Relaxed structures: F-43m AlP(111)B on P21 Te2O5(100)

8 cells of AlP(111)B on 3 of Te2O5(100), with [10-1] along [001]; the film is strained by +4.9% and +2.3% in the plane and −1.5% along its normal. The learned potential PET-MAD placed the film on the substrate, for up to three pairs of terminations. DFT then relaxed up to 6 Å on each side of the interface, with the rest of the substrate held and the rest of the film rigid, and the same atoms of each slab alone.

The strained slab of F-43m AlP(111)B alone (56 Al and 56 P atoms), relaxed in r2SCAN+rVV10:
112
Lattice="0 7.9026 0 -14.0423 0 0 0 0 34.56" pbc="T T F"
P -2.347 2.064 6.639
P -9.37 2.155 6.637
P -9.369 6.013 6.637
P -2.346 6.109 6.637
P -12.925 0.133 6.653
P -5.903 4.087 6.655
Al -8.759 0.133 7.568
Al -1.173 0.135 7.556
Al -11.431 1.651 7.569
Al -4.409 2.569 7.569
Al -8.194 4.083 7.555
Al -1.736 4.086 7.569
Al -4.408 5.604 7.57
Al -11.431 6.517 7.568
P -8.146 0.133 9.855
P -1.162 0.133 9.918
P -11.711 2.144 9.865
P -4.69 2.074 9.866
P -8.182 4.084 9.916
P -1.123 4.085 9.856
P -11.711 6.023 9.864
P -4.691 6.096 9.866
Al -10.508 0.132 10.6
Al -3.461 0.133 10.611
Al -14.026 2.091 10.61
Al -7.006 2.125 10.609
Al -10.482 4.083 10.611
Al -3.486 4.085 10.6
Al -7.006 6.042 10.61
Al -14.026 6.077 10.609
P -10.49 0.13 12.983
P -3.469 0.13 12.983
P -14.001 2.106 12.983
P -6.98 2.106 12.983
P -10.49 4.081 12.983
P -3.469 4.081 12.983
P -14.001 6.057 12.983
P -6.98 6.057 12.983
Al -12.819 0.13 13.717
Al -5.798 0.13 13.717
Al -9.309 2.106 13.717
Al -2.287 2.106 13.717
Al -12.819 4.081 13.717
Al -5.798 4.081 13.717
Al -9.309 6.057 13.717
Al -2.287 6.057 13.717
P -12.831 0.13 16.088
P -5.81 0.13 16.088
P -9.32 2.106 16.088
P -2.299 2.106 16.088
P -12.831 4.081 16.088
P -5.81 4.081 16.088
P -9.32 6.057 16.088
P -2.299 6.057 16.088
Al -8.138 0.13 16.823
Al -1.117 0.13 16.823
Al -11.649 2.106 16.823
Al -4.628 2.106 16.823
Al -8.138 4.081 16.823
Al -1.117 4.081 16.823
Al -11.649 6.057 16.823
Al -4.628 6.057 16.823
P -8.15 0.13 19.194
P -1.129 0.13 19.194
P -11.661 2.106 19.194
P -4.639 2.106 19.194
P -8.15 4.081 19.194
P -1.129 4.081 19.194
P -11.661 6.057 19.194
P -4.639 6.057 19.194
Al -10.479 0.13 19.929
Al -3.458 0.13 19.929
Al -13.989 2.106 19.929
Al -6.968 2.106 19.929
Al -10.479 4.081 19.929
Al -3.458 4.081 19.929
Al -13.989 6.057 19.929
Al -6.968 6.057 19.929
P -10.49 0.13 22.3
P -3.469 0.13 22.3
P -14.001 2.106 22.3
P -6.98 2.106 22.3
P -10.49 4.081 22.3
P -3.469 4.081 22.3
P -14.001 6.057 22.3
P -6.98 6.057 22.3
Al -9.3 2.105 22.624
Al -2.278 6.056 22.624
Al -5.81 0.106 23.139
Al -12.831 0.153 23.138
Al -2.26 2.106 23.134
Al -12.831 4.058 23.139
Al -5.81 4.104 23.138
Al -9.281 6.057 23.134
P -9.281 2.102 24.836
P -2.26 6.053 24.836
P -5.795 0.081 25.626
P -12.821 0.176 25.627
P -2.243 2.106 25.627
P -12.817 4.032 25.626
P -5.8 4.127 25.627
P -9.264 6.057 25.627
Al -4.61 2.104 25.741
Al -11.631 6.056 25.741
Al -11.174 2.101 26.239
Al -4.152 6.052 26.239
Al -8.343 0.486 26.256
Al -8.35 3.713 26.26
Al -1.321 4.438 26.256
Al -1.329 7.665 26.26
P -9.295 2.098 27.935
P -2.274 6.049 27.935
